Relaxed structures: Cmcm Fe3Al2Si4(001) on P-6m2 WC(10-10)

4 cells of Fe3Al2Si4(001) on 11 of WC(10-10), with [1-10] along [1-21-6]; the film is strained by +2.5% and +0.8% in the plane and −0.8% along its normal. The learned potential PET-MAD placed the film on the substrate, for up to three pairs of terminations. DFT then relaxed up to 6 Å on each side of the interface, with the rest of the substrate held and the rest of the film rigid, and the same atoms of each slab alone.

The interface (24 Al, 55 C, 36 Fe, 48 Si and 55 W atoms), relaxed in r2SCAN+rVV10:
218
Lattice="-5.6658 2.9049 0 -8.4986 -11.6196 0 0 0 40.32" pbc="T T F"
W -11.334 -8.715 7.273
W -8.501 -8.715 7.273
W -11.334 -5.81 7.273
W -8.501 -5.81 7.273
W -5.668 -5.81 7.273
W -8.501 -2.905 7.273
W -5.668 -2.905 7.273
W -2.835 -2.905 7.273
W -5.668 0 7.273
W -2.835 0 7.273
W -0.002 0 7.273
C -9.918 -10.168 7.999
C -12.751 -7.263 7.999
C -9.918 -7.263 7.999
C -7.086 -7.263 7.999
C -9.918 -4.358 7.999
C -7.086 -4.358 7.999
C -4.253 -4.358 7.999
C -7.086 -1.453 7.999
C -4.253 -1.453 7.999
C -1.42 -1.453 7.999
C -4.253 1.452 7.999
W -8.5 -10.167 9.704
W -11.333 -7.262 9.704
W -8.5 -7.262 9.704
W -5.667 -7.262 9.704
W -8.5 -4.357 9.704
W -5.667 -4.357 9.704
W -8.5 -1.452 9.704
W -5.667 -1.452 9.704
W -2.834 -1.452 9.704
W -5.667 1.453 9.704
W -2.834 1.452 9.704
C -12.753 -8.715 10.56
C -9.92 -8.715 10.56
C -7.087 -8.715 10.56
C -9.92 -5.81 10.56
C -7.087 -5.81 10.56
C -4.254 -5.81 10.56
C -7.087 -2.905 10.56
C -4.254 -2.905 10.56
C -7.087 0 10.56
C -4.254 0 10.56
C -1.421 0 10.56
W -11.331 -8.715 12.234
W -8.499 -8.715 12.234
W -11.331 -5.81 12.234
W -8.499 -5.81 12.234
W -5.666 -5.81 12.234
W -8.499 -2.905 12.234
W -5.666 -2.905 12.234
W -2.833 -2.905 12.234
W -5.666 0 12.234
W -2.833 0 12.234
W 0 0 12.234
C -9.915 -10.167 13.073
C -12.748 -7.262 13.073
C -9.915 -7.262 13.073
C -7.082 -7.262 13.073
C -9.915 -4.357 13.073
C -7.082 -4.357 13.073
C -4.249 -4.357 13.073
C -7.082 -1.452 13.073
C -4.249 -1.452 13.073
C -1.416 -1.452 13.073
C -4.249 1.453 13.073
W -5.676 -7.25 14.748
W -8.506 -4.353 14.749
W -5.667 -4.362 14.744
W -8.491 -1.464 14.746
W -5.657 -1.466 14.741
W -2.826 -1.463 14.742
W -8.503 -10.163 14.766
W -11.341 -7.253 14.759
W -8.511 -7.255 14.756
W -2.834 1.449 14.754
W -5.66 1.45 14.756
C -12.752 -8.712 15.617
C -9.93 -8.711 15.609
C -7.096 -8.707 15.609
C -9.936 -5.796 15.595
C -7.107 -5.8 15.571
C -9.913 -2.905 15.599
C -7.077 -2.917 15.563
C -4.234 -2.921 15.575
C -7.063 -0.005 15.565
C -4.241 -0.015 15.59
C -1.411 -0.002 15.589
W -5.642 -2.932 17.245
W -2.82 -2.935 17.237
W -5.669 -0.039 17.245
W -8.502 -11.61 17.28
W -11.338 -8.72 17.305
W -8.524 -8.665 17.305
W -11.353 -5.792 17.279
W -8.525 -5.79 17.257
W -5.679 -5.804 17.256
W -8.485 -2.901 17.274
W -2.833 -0.012 17.261
C -10.002 -7.237 18.009
C -7.125 -7.206 17.978
C -4.215 -1.557 18.024
C -7.049 -1.46 17.956
C -1.389 -1.463 18.03
C -9.969 -10.162 18.099
C -12.677 -7.226 18.116
C -7.124 -4.359 18.101
C -9.924 -4.312 18.116
C -4.221 -4.343 18.136
C -4.248 1.404 18.081
Fe -4.338 -5.752 19.504
Al -8.24 -9.871 19.631
Fe -11.158 -7.176 19.627
Al -6.88 -5.95 19.607
Fe -4.134 -2.881 19.601
Fe -2.901 1.231 19.573
Al -5.591 1.343 19.624
Al -6.573 -2.319 19.662
Si -2.496 -1.13 19.703
Si -9.823 -5.199 19.956
Fe -8.566 -7.494 20.805
Si -10.223 -9.09 20.942
Fe -7.91 -4.055 20.861
Fe -7.102 -0.174 20.945
Si -12.625 -8.783 21.049
Si -6.302 -8.221 21.042
Si -5.53 -4.349 21.027
Si -8.72 -1.787 20.958
Si -4.752 -0.838 21.014
Fe -0.829 0.223 21.031
Fe -10.376 -3.55 21.979
Fe -11.144 -7.233 22.124
Fe -4.027 -2.821 22.115
Fe -3.252 0.841 22.085
Al -7.965 -9.674 22.313
Al -7.203 -6.005 22.261
Al -6.498 -2.333 22.318
Al -5.744 1.245 22.354
Si -9.06 -7.518 23.122
Si -8.367 -3.921 23.123
Si -7.634 -0.24 23.179
Si -1.264 0.416 23.23
Si -10.35 -5.429 23.371
Si -3.979 -4.71 23.432
Si -3.251 -1.062 23.406
Si -11.052 -9.07 23.479
Al -12.156 -6.964 24.424
Al -5.789 -6.253 24.404
Al -5.064 -2.609 24.429
Al -4.346 1.005 24.448
Fe -9.012 -9.402 24.579
Fe -8.318 -5.789 24.554
Fe -7.615 -2.17 24.561
Fe -1.233 -1.445 24.615
Fe -11.455 -8.987 25.803
Si -13.767 -8.554 25.808
Si -7.393 -7.827 25.808
Si -9.746 -7.411 25.799
Fe -10.747 -5.356 25.803
Fe -4.373 -4.63 25.803
Si -6.685 -4.196 25.808
Si -9.037 -3.78 25.799
Si -2.663 -3.054 25.799
Fe -3.664 -0.999 25.803
Si -5.977 -0.565 25.808
Si -1.955 0.577 25.799
Fe -9.008 -9.421 27.034
Fe -8.299 -5.79 27.034
Fe -7.591 -2.158 27.034
Fe -1.217 -1.432 27.034
Al -12.158 -6.972 27.19
Al -5.784 -6.245 27.19
Al -5.076 -2.614 27.19
Al -4.367 1.017 27.19
Si -11.048 -9.057 28.146
Si -10.34 -5.426 28.146
Si -3.966 -4.7 28.146
Si -3.258 -1.069 28.146
Si -9.018 -7.543 28.378
Si -8.31 -3.912 28.378
Si -7.601 -0.281 28.378
Si -1.227 0.445 28.378
Al -7.909 -9.632 29.348
Al -7.201 -6.001 29.348
Al -6.493 -2.37 29.348
Al -5.785 1.262 29.348
Fe -11.061 -7.173 29.494
Fe -10.352 -3.542 29.494
Fe -3.978 -2.816 29.494
Fe -3.27 0.815 29.494
Si -10.252 -9.187 30.717
Si -12.661 -8.78 30.7
Si -6.287 -8.054 30.7
Fe -8.603 -7.614 30.713
Si -9.543 -5.556 30.717
Si -5.579 -4.423 30.7
Fe -7.894 -3.983 30.713
Si -8.835 -1.925 30.717
Si -2.461 -1.198 30.717
Si -4.87 -0.792 30.7
Fe -7.186 -0.352 30.713
Fe -0.812 0.374 30.713
Fe -11.036 -7.182 31.903
Fe -10.327 -3.551 31.903
Fe -3.953 -2.825 31.903
Fe -3.245 0.806 31.903
Al -7.835 -9.642 32.247
Al -7.127 -6.011 32.247
Al -6.419 -2.38 32.247
Al -5.711 1.252 32.247
Si -11.448 -8.984 33.065
Si -9.07 -7.528 33.057
Si -10.74 -5.353 33.065
Si -4.366 -4.626 33.065
Si -8.362 -3.897 33.057
Si -3.657 -0.995 33.065
Si -7.654 -0.266 33.057
Si -1.28 0.46 33.057

The strained slab of Cmcm Fe3Al2Si4(001) alone (24 Al, 36 Fe and 48 Si atoms), relaxed in r2SCAN+rVV10:
108
Lattice="-5.6658 2.9049 0 -8.4986 -11.6196 0 0 0 26.88" pbc="T T F"
Al -7.945 -9.64 6.624
Al -7.237 -6.009 6.624
Al -6.528 -2.377 6.624
Al -5.82 1.252 6.624
Fe -11.213 -7.176 6.946
Fe -4.84 -6.45 6.946
Fe -4.131 -2.818 6.946
Fe -3.423 0.812 6.946
Si -10.307 -9.216 7.683
Si -9.598 -5.585 7.683
Si -8.89 -1.954 7.682
Si -2.515 -1.228 7.683
Si -12.732 -8.783 7.835
Si -6.357 -8.056 7.837
Si -5.649 -4.425 7.836
Si -4.941 -0.794 7.837
Fe -8.663 -7.636 7.989
Fe -7.955 -4.005 7.989
Fe -7.247 -0.374 7.989
Fe -0.873 0.353 7.989
Fe -11.116 -7.192 9.221
Fe -4.742 -6.466 9.221
Fe -4.034 -2.834 9.221
Fe -3.326 0.797 9.221
Al -7.954 -9.656 9.355
Al -7.246 -6.025 9.355
Al -6.538 -2.394 9.356
Al -5.83 1.238 9.355
Si -9.081 -7.564 10.274
Si -8.373 -3.933 10.274
Si -7.665 -0.301 10.274
Si -1.291 0.425 10.274
Si -11.085 -9.077 10.55
Si -10.377 -5.446 10.55
Si -4.003 -4.72 10.55
Si -3.295 -1.089 10.55
Al -12.205 -6.985 11.505
Al -5.831 -6.259 11.505
Al -5.122 -2.628 11.505
Al -4.414 1.003 11.505
Fe -9.06 -9.446 11.686
Fe -8.352 -5.815 11.686
Fe -7.643 -2.184 11.686
Fe -1.269 -1.458 11.686
Fe -11.492 -9.006 12.911
Si -13.805 -8.572 12.916
Si -7.431 -7.846 12.916
Si -9.783 -7.43 12.906
Fe -10.784 -5.375 12.911
Fe -4.41 -4.649 12.911
Si -6.722 -4.215 12.916
Si -9.075 -3.799 12.906
Si -2.701 -3.073 12.906
Fe -3.702 -1.018 12.911
Si -6.014 -0.584 12.916
Si -1.993 0.558 12.906
Fe -9.045 -9.44 14.141
Fe -8.337 -5.808 14.141
Fe -7.628 -2.177 14.141
Fe -1.254 -1.451 14.141
Al -12.195 -6.991 14.298
Al -5.821 -6.264 14.298
Al -5.113 -2.633 14.298
Al -4.405 0.998 14.298
Si -11.086 -9.076 15.253
Si -10.377 -5.445 15.253
Si -4.003 -4.719 15.253
Si -3.295 -1.088 15.253
Si -9.055 -7.562 15.485
Si -8.347 -3.931 15.485
Si -7.639 -0.3 15.485
Si -1.265 0.426 15.485
Al -7.947 -9.651 16.455
Al -7.239 -6.02 16.455
Al -6.53 -2.389 16.455
Al -5.822 1.243 16.455
Fe -11.098 -7.192 16.601
Fe -10.39 -3.561 16.601
Fe -4.016 -2.835 16.601
Fe -3.307 0.796 16.601
Si -10.289 -9.206 17.824
Si -12.698 -8.799 17.807
Si -6.324 -8.073 17.807
Fe -8.64 -7.633 17.821
Si -9.581 -5.575 17.824
Si -5.616 -4.442 17.807
Fe -7.932 -4.002 17.821
Si -8.872 -1.943 17.824
Si -2.498 -1.217 17.824
Si -4.908 -0.811 17.807
Fe -7.223 -0.371 17.821
Fe -0.849 0.355 17.821
Fe -11.073 -7.201 19.01
Fe -10.365 -3.57 19.01
Fe -3.991 -2.844 19.01
Fe -3.283 0.787 19.01
Al -7.873 -9.661 19.354
Al -7.165 -6.03 19.354
Al -6.456 -2.398 19.354
Al -5.748 1.233 19.354
Si -11.485 -9.003 20.172
Si -9.107 -7.547 20.165
Si -10.777 -5.372 20.172
Si -4.403 -4.645 20.172
Si -8.399 -3.916 20.165
Si -3.695 -1.014 20.172
Si -7.691 -0.285 20.165
Si -1.317 0.441 20.165

The interface (24 Al, 55 C, 36 Fe, 48 Si and 55 W atoms), relaxed in r2SCAN+rVV10:
218
Lattice="-5.6658 2.9049 0 -8.4986 -11.6196 0 0 0 40.32" pbc="T T F"
W -11.334 -8.715 7.126
W -8.501 -8.715 7.126
W -11.334 -5.81 7.126
W -8.501 -5.81 7.126
W -5.668 -5.81 7.126
W -8.501 -2.905 7.126
W -5.668 -2.905 7.126
W -2.835 -2.905 7.126
W -5.668 0 7.126
W -2.835 0 7.126
W -0.002 0 7.126
C -9.918 -10.168 7.853
C -12.751 -7.263 7.853
C -9.918 -7.263 7.853
C -7.086 -7.263 7.853
C -9.918 -4.358 7.853
C -7.086 -4.358 7.853
C -4.253 -4.358 7.853
C -7.086 -1.453 7.853
C -4.253 -1.453 7.853
C -1.42 -1.453 7.853
C -4.253 1.452 7.853
W -8.5 -10.167 9.557
W -11.333 -7.262 9.557
W -8.5 -7.262 9.557
W -5.667 -7.262 9.557
W -8.5 -4.357 9.557
W -5.667 -4.357 9.557
W -8.5 -1.452 9.557
W -5.667 -1.452 9.557
W -2.834 -1.452 9.557
W -5.667 1.453 9.557
W -2.834 1.452 9.557
C -12.753 -8.715 10.413
C -9.92 -8.715 10.413
C -7.087 -8.715 10.413
C -9.92 -5.81 10.413
C -7.087 -5.81 10.413
C -4.254 -5.81 10.413
C -7.087 -2.905 10.413
C -4.254 -2.905 10.413
C -7.087 0 10.413
C -4.254 0 10.413
C -1.421 0 10.413
W -11.331 -8.715 12.087
W -8.499 -8.715 12.087
W -11.331 -5.81 12.087
W -8.499 -5.81 12.087
W -5.666 -5.81 12.087
W -8.499 -2.905 12.087
W -5.666 -2.905 12.087
W -2.833 -2.905 12.087
W -5.666 0 12.087
W -2.833 0 12.087
W 0 0 12.087
C -9.915 -10.167 12.926
C -12.748 -7.262 12.926
C -9.915 -7.262 12.926
C -7.082 -7.262 12.926
C -9.915 -4.357 12.926
C -7.082 -4.357 12.926
C -4.249 -4.357 12.926
C -7.082 -1.452 12.926
C -4.249 -1.452 12.926
C -1.416 -1.452 12.926
C -4.249 1.453 12.926
W -11.334 -10.164 14.589
W -8.502 -10.163 14.598
W -11.331 -7.263 14.594
W -8.494 -7.26 14.609
W -5.659 -7.266 14.613
W -8.494 -4.363 14.614
W -5.661 -4.357 14.614
W -8.499 -1.463 14.604
W -5.667 -1.451 14.609
W -2.838 -1.449 14.591
W -5.671 1.452 14.598
C -12.767 -8.715 15.414
C -9.91 -8.707 15.428
C -7.086 -8.72 15.444
C -7.084 -0.004 15.418
C -4.257 0.008 15.435
C -1.418 0.012 15.412
C -9.915 -5.816 15.454
C -7.059 -5.81 15.46
C -9.915 -2.912 15.47
C -7.07 -2.911 15.455
C -4.253 -2.906 15.452
W -8.493 -11.603 17.116
W -11.374 -8.716 17.057
W -8.475 -8.725 17.134
W -11.37 -5.811 17.121
W -8.465 -5.822 17.116
W -8.486 -2.944 17.129
W -2.823 -2.896 17.062
W -5.66 0.046 17.117
W -2.84 0.046 17.068
W -5.66 -5.83 17.193
W -5.655 -2.938 17.155
C -1.429 -1.425 17.828
C -9.905 -10.148 17.918
C -12.764 -7.338 17.93
C -9.934 -7.295 17.937
C -7.065 -7.269 17.991
C -9.941 -4.377 17.967
C -4.275 -4.371 17.981
C -7.016 -4.349 18.001
C -7.067 -1.451 17.954
C -4.218 -1.382 17.976
C -4.251 1.463 17.993
Si -10.276 -8.819 19.244
Si -9.888 -5.916 19.214
Si -2.633 -1.652 19.204
Si -8.514 -1.42 19.215
Fe -12.661 -8.745 19.525
Fe -5.668 -7.198 19.508
Al -5.705 -1.536 19.477
Fe -4.126 0.149 19.451
Al -8.01 -3.993 19.735
Al -0.976 0.395 19.693
Al -8.01 -7.682 19.811
Fe -5.361 -4.278 19.762
Si -5.563 1.301 20.958
Si -7.649 -9.939 21.147
Si -10.977 -7.23 21.241
Si -6.845 -5.901 21.168
Fe -9.214 -5.668 21.242
Si -10.174 -3.484 21.234
Si -3.838 -2.873 21.187
Fe -2.251 -1.141 21.246
Si -3.067 1.008 21.221
Fe -9.756 -9.174 21.319
Fe -8.534 -2.028 21.311
Si -6.282 -2.569 21.586
Fe -6.007 -8.092 22.299
Fe -4.68 -0.846 22.28
Fe -12.386 -8.822 22.355
Fe -5.348 -4.472 22.417
Al -7.11 -0.274 22.455
Al -8.453 -7.616 22.581
Al -7.918 -4.082 22.631
Al -0.749 0.328 22.569
Si -10.32 -9.155 23.531
Si -9.71 -5.562 23.518
Si -2.625 -1.163 23.503
Si -8.932 -1.883 23.559
Si -3.906 0.939 23.745
Si -11.695 -7.059 23.763
Si -5.315 -6.343 23.776
Si -4.609 -2.685 23.771
Al -13.531 -8.59 24.742
Al -7.157 -7.864 24.742
Al -6.449 -4.233 24.742
Al -5.741 -0.602 24.742
Fe -9.666 -7.407 24.897
Fe -8.958 -3.776 24.897
Fe -2.584 -3.05 24.897
Fe -1.876 0.582 24.897
Si -8.762 -9.449 26.132
Si -11.115 -9.033 26.122
Fe -12.116 -6.977 26.127
Fe -5.742 -6.251 26.127
Si -8.054 -5.817 26.132
Si -10.406 -5.401 26.122
Si -4.032 -4.675 26.122
Fe -5.033 -2.62 26.127
Si -7.346 -2.186 26.132
Si -3.324 -1.044 26.122
Fe -4.325 1.011 26.127
Si -6.638 1.445 26.132
Fe -9.668 -7.411 27.357
Fe -8.96 -3.78 27.357
Fe -2.586 -3.053 27.357
Fe -1.878 0.578 27.357
Al -13.527 -8.593 27.514
Al -7.153 -7.867 27.514
Al -6.444 -4.236 27.514
Al -5.736 -0.604 27.514
Si -11.71 -7.045 28.467
Si -5.336 -6.318 28.467
Si -4.628 -2.687 28.467
Si -3.92 0.944 28.467
Si -10.38 -9.165 28.718
Si -9.672 -5.534 28.718
Si -8.964 -1.902 28.718
Si -2.59 -1.176 28.718
Al -8.56 -7.623 29.695
Al -7.851 -3.991 29.695
Al -7.143 -0.36 29.695
Al -0.769 0.366 29.695
Fe -12.423 -8.793 29.791
Fe -6.049 -8.066 29.791
Fe -5.341 -4.435 29.791
Fe -4.633 -0.804 29.791
Fe -9.986 -9.236 31.021
Fe -9.277 -5.605 31.021
Fe -8.569 -1.974 31.021
Fe -2.195 -1.247 31.021
Si -7.685 -9.662 31.154
Si -10.969 -7.174 31.194
Si -6.977 -6.031 31.154
Si -10.261 -3.542 31.194
Si -3.887 -2.816 31.194
Si -6.268 -2.4 31.154
Si -3.179 0.815 31.194
Si -5.56 1.232 31.154
Fe -12.492 -8.784 32.131
Fe -6.118 -8.057 32.131
Fe -5.409 -4.426 32.131
Fe -4.701 -0.795 32.131
Al -8.556 -7.621 32.582
Al -7.848 -3.99 32.582
Al -7.14 -0.359 32.582
Al -0.766 0.367 32.582
Si -10.592 -9.117 33.259
Si -9.883 -5.486 33.259
Si -3.509 -4.759 33.259
Si -2.801 -1.128 33.259

The strained slab of Cmcm Fe3Al2Si4(001) alone (24 Al, 36 Fe and 48 Si atoms), relaxed in r2SCAN+rVV10:
108
Lattice="-5.6658 2.9049 0 -8.4986 -11.6196 0 0 0 28" pbc="T T F"
Si -10.623 -9.104 6.803
Si -9.914 -5.472 6.803
Si -3.54 -4.746 6.803
Si -2.832 -1.114 6.803
Al -8.549 -7.61 7.446
Al -7.841 -3.978 7.446
Al -7.133 -0.347 7.447
Al -0.759 0.379 7.446
Fe -12.503 -8.772 8.003
Fe -6.129 -8.046 8.002
Fe -5.421 -4.415 8.003
Fe -4.712 -0.784 8.003
Si -7.705 -9.645 8.885
Si -10.975 -7.165 8.909
Si -6.996 -6.014 8.885
Si -10.267 -3.534 8.909
Si -3.893 -2.808 8.909
Si -6.288 -2.383 8.885
Si -3.184 0.823 8.909
Si -5.58 1.248 8.886
Fe -9.993 -9.227 9.074
Fe -9.285 -5.596 9.074
Fe -8.577 -1.965 9.074
Fe -2.203 -1.239 9.074
Fe -12.401 -8.787 10.314
Fe -6.027 -8.061 10.314
Fe -5.319 -4.43 10.314
Fe -4.611 -0.799 10.314
Al -8.533 -7.619 10.387
Al -7.824 -3.987 10.387
Al -7.116 -0.356 10.387
Al -0.742 0.37 10.387
Si -10.363 -9.158 11.373
Si -9.654 -5.527 11.373
Si -8.946 -1.896 11.373
Si -2.572 -1.17 11.373
Si -11.669 -7.042 11.653
Si -5.295 -6.316 11.653
Si -4.587 -2.685 11.653
Si -3.879 0.946 11.653
Al -13.509 -8.585 12.615
Al -7.135 -7.859 12.615
Al -6.427 -4.228 12.615
Al -5.718 -0.597 12.615
Fe -9.644 -7.402 12.77
Fe -8.936 -3.771 12.77
Fe -2.562 -3.044 12.77
Fe -1.854 0.587 12.77
Si -8.74 -9.444 14.005
Si -11.092 -9.027 13.995
Fe -12.093 -6.972 14
Fe -5.719 -6.246 14
Si -8.032 -5.812 14.005
Si -10.384 -5.396 13.995
Si -4.01 -4.67 13.995
Fe -5.011 -2.615 14
Si -7.323 -2.181 14.005
Si -3.302 -1.039 13.995
Fe -4.303 1.016 14
Si -6.615 1.45 14.005
Fe -9.646 -7.406 15.23
Fe -8.938 -3.774 15.23
Fe -2.564 -3.048 15.23
Fe -1.855 0.583 15.23
Al -13.504 -8.588 15.387
Al -7.13 -7.862 15.387
Al -6.422 -4.231 15.387
Al -5.714 -0.599 15.387
Si -11.688 -7.04 16.34
Si -5.314 -6.313 16.34
Si -4.606 -2.682 16.34
Si -3.897 0.949 16.34
Si -10.358 -9.16 16.591
Si -9.65 -5.528 16.591
Si -8.941 -1.897 16.591
Si -2.567 -1.171 16.591
Al -8.537 -7.618 17.567
Al -7.829 -3.986 17.567
Al -7.121 -0.355 17.567
Al -0.747 0.371 17.567
Fe -12.401 -8.788 17.663
Fe -6.027 -8.061 17.663
Fe -5.319 -4.43 17.663
Fe -4.611 -0.799 17.663
Fe -9.963 -9.231 18.894
Fe -9.255 -5.6 18.894
Fe -8.547 -1.969 18.894
Fe -2.173 -1.242 18.894
Si -7.662 -9.657 19.027
Si -6.954 -6.026 19.027
Si -6.246 -2.394 19.027
Si -5.538 1.237 19.027
Si -10.947 -7.168 19.067
Si -10.239 -3.537 19.067
Si -3.865 -2.811 19.067
Si -3.156 0.82 19.067
Fe -12.469 -8.778 20.004
Fe -6.095 -8.052 20.004
Fe -5.387 -4.421 20.004
Fe -4.679 -0.79 20.004
Al -8.534 -7.616 20.455
Al -7.826 -3.985 20.455
Al -7.118 -0.354 20.455
Al -0.744 0.373 20.455
Si -10.569 -9.112 21.132
Si -9.861 -5.481 21.132
Si -3.487 -4.754 21.132
Si -2.779 -1.123 21.132

The interface (24 Al, 55 C, 36 Fe, 48 Si and 55 W atoms), relaxed in r2SCAN+rVV10:
218
Lattice="-5.6658 2.9049 0 -8.4986 -11.6196 0 0 0 40.32" pbc="T T F"
W -11.334 -8.715 7.256
W -8.501 -8.715 7.256
W -11.334 -5.81 7.256
W -8.501 -5.81 7.256
W -5.668 -5.81 7.256
W -8.501 -2.905 7.256
W -5.668 -2.905 7.256
W -2.835 -2.905 7.256
W -5.668 0 7.256
W -2.835 0 7.256
W -0.002 0 7.256
C -9.918 -10.168 7.983
C -12.751 -7.263 7.983
C -9.918 -7.263 7.983
C -7.086 -7.263 7.983
C -9.918 -4.358 7.983
C -7.086 -4.358 7.983
C -4.253 -4.358 7.983
C -7.086 -1.453 7.983
C -4.253 -1.453 7.983
C -1.42 -1.453 7.983
C -4.253 1.452 7.983
W -8.5 -10.167 9.687
W -11.333 -7.262 9.687
W -8.5 -7.262 9.687
W -5.667 -7.262 9.687
W -8.5 -4.357 9.687
W -5.667 -4.357 9.687
W -8.5 -1.452 9.687
W -5.667 -1.452 9.687
W -2.834 -1.452 9.687
W -5.667 1.453 9.687
W -2.834 1.452 9.687
C -12.753 -8.715 10.543
C -9.92 -8.715 10.543
C -7.087 -8.715 10.543
C -9.92 -5.81 10.543
C -7.087 -5.81 10.543
C -4.254 -5.81 10.543
C -7.087 -2.905 10.543
C -4.254 -2.905 10.543
C -7.087 0 10.543
C -4.254 0 10.543
C -1.421 0 10.543
W -11.331 -8.715 12.217
W -8.499 -8.715 12.217
W -11.331 -5.81 12.217
W -8.499 -5.81 12.217
W -5.666 -5.81 12.217
W -8.499 -2.905 12.217
W -5.666 -2.905 12.217
W -2.833 -2.905 12.217
W -5.666 0 12.217
W -2.833 0 12.217
W 0 0 12.217
C -9.915 -10.167 13.056
C -12.748 -7.262 13.056
C -9.915 -7.262 13.056
C -7.082 -7.262 13.056
C -9.915 -4.357 13.056
C -7.082 -4.357 13.056
C -4.249 -4.357 13.056
C -7.082 -1.452 13.056
C -4.249 -1.452 13.056
C -1.416 -1.452 13.056
C -4.249 1.453 13.056
W -11.332 -10.165 14.731
W -8.498 -10.161 14.743
W -11.333 -7.255 14.729
W -8.502 -7.261 14.73
W -5.666 -7.263 14.726
W -8.498 -4.365 14.725
W -5.663 -4.362 14.726
W -8.495 -1.461 14.718
W -5.661 -1.454 14.737
W -2.831 -1.452 14.725
W -5.664 1.458 14.747
C -9.915 -2.923 15.546
C -12.758 -8.704 15.581
C -9.911 -8.709 15.565
C -7.078 -8.705 15.581
C -9.922 -5.803 15.574
C -7.092 -5.806 15.562
C -7.067 -2.912 15.56
C -4.25 -2.912 15.554
C -7.067 0.002 15.57
C -4.256 -0.001 15.589
C -1.405 0.011 15.584
W -11.338 -8.69 17.183
W -8.488 -5.811 17.245
W -5.691 -5.808 17.229
W -8.49 -2.91 17.205
W -2.83 -2.909 17.201
W -2.829 -0.006 17.204
W -8.48 -11.591 17.313
W -8.494 -8.688 17.275
W -11.35 -5.762 17.256
W -5.673 -2.908 17.256
W -5.655 0.01 17.306
C -4.259 -4.433 17.848
C -9.936 -7.249 17.988
C -4.268 -1.516 17.972
C -7.111 -1.448 17.994
C -1.408 -1.426 17.968
C -9.955 -10.12 18.086
C -12.691 -7.235 18.143
C -7.082 -7.233 18.115
C -4.208 1.453 18.059
C -9.904 -4.329 18.161
C -7.068 -4.311 18.188
Si -4.261 -5.657 19.408
Si -10.972 -6.894 19.533
Si -3.018 1.32 19.547
Si -9.308 -8.955 19.639
Si -8.239 -5.019 19.562
Si -3.724 -2.215 19.634
Si -7.71 -1.384 19.722
Si -1.226 -0.903 19.712
Al -13.262 -8.084 20.134
Al -6.987 -7.422 20.121
Al -6.174 -3.619 20.29
Al -5.436 -0.089 20.448
Fe -10.25 -4.896 20.577
Fe -11.023 -8.569 20.938
Fe -3.041 -0.498 20.91
Fe -3.882 -4.097 20.958
Si -5.472 -5.82 21.715
Fe -8.437 -8.954 21.826
Si -9.401 -6.869 21.834
Fe -7.742 -5.291 21.791
Si -11.804 -6.447 21.938
Fe -6.988 -1.691 21.896
Si -10.097 -10.533 22.011
Si -8.737 -3.247 21.961
Si -2.296 -2.526 22.031
Si -3.996 1.502 22.02
Fe -6.288 1.919 21.973
Si -4.678 -2.089 22.064
Fe -10.166 -4.872 23.097
Fe -10.87 -8.484 23.24
Al -7.01 -7.305 23.247
Al -13.374 -8.047 23.284
Fe -3.77 -4.131 23.261
Al -6.282 -3.743 23.265
Fe -3.077 -0.514 23.258
Al -5.597 -0.058 23.347
Si -8.132 -5.233 24.236
Si -8.825 -8.86 24.261
Si -7.399 -1.624 24.284
Si -1.028 -0.872 24.309
Si -10.128 -6.745 24.539
Si -10.835 -10.376 24.576
Si -9.425 -3.123 24.55
Si -3.04 -2.401 24.587
Al -11.954 -8.296 25.5
Al -5.58 -7.57 25.5
Al -4.872 -3.938 25.5
Al -4.164 -0.307 25.5
Fe -8.798 -10.743 25.655
Fe -8.089 -7.112 25.655
Fe -7.381 -3.481 25.655
Fe -6.673 0.15 25.655
Si -7.185 -9.154 26.89
Si -9.538 -8.738 26.88
Fe -10.539 -6.683 26.885
Si -6.477 -5.523 26.89
Si -8.829 -5.107 26.88
Fe -9.831 -3.052 26.885
Fe -3.456 -2.326 26.885
Si -5.769 -1.892 26.89
Si -8.121 -1.476 26.88
Si -1.747 -0.749 26.88
Fe -2.748 1.306 26.885
Si -5.061 1.739 26.89
Fe -8.799 -10.747 28.115
Fe -8.091 -7.116 28.115
Fe -7.383 -3.485 28.115
Fe -6.675 0.146 28.115
Al -11.95 -8.298 28.272
Al -5.576 -7.572 28.272
Al -4.867 -3.941 28.272
Al -4.159 -0.31 28.272
Si -10.854 -10.379 29.233
Si -10.146 -6.748 29.233
Si -9.438 -3.116 29.233
Si -3.064 -2.39 29.233
Si -8.827 -8.866 29.485
Si -8.119 -5.234 29.485
Si -7.41 -1.603 29.485
Si -1.036 -0.877 29.485
Al -13.365 -8.05 30.396
Al -6.991 -7.324 30.396
Al -6.283 -3.693 30.396
Al -5.575 -0.062 30.396
Fe -10.856 -8.496 30.556
Fe -10.148 -4.865 30.556
Fe -3.774 -4.139 30.556
Fe -3.066 -0.508 30.556
Fe -8.394 -8.943 31.755
Si -11.728 -6.464 31.846
Si -5.354 -5.738 31.846
Fe -7.686 -5.312 31.755
Si -4.646 -2.107 31.846
Fe -6.978 -1.681 31.755
Si -3.938 1.525 31.846
Fe -6.27 1.951 31.755
Si -10.032 -10.521 32.137
Si -9.324 -6.89 32.137
Si -8.616 -3.259 32.137
Si -2.242 -2.533 32.137
Fe -10.929 -8.482 32.854
Fe -10.221 -4.85 32.854
Fe -3.847 -4.124 32.854
Fe -3.139 -0.493 32.854
Al -13.323 -8.045 33.098
Al -6.949 -7.319 33.098
Al -6.241 -3.688 33.098
Al -5.532 -0.057 33.098
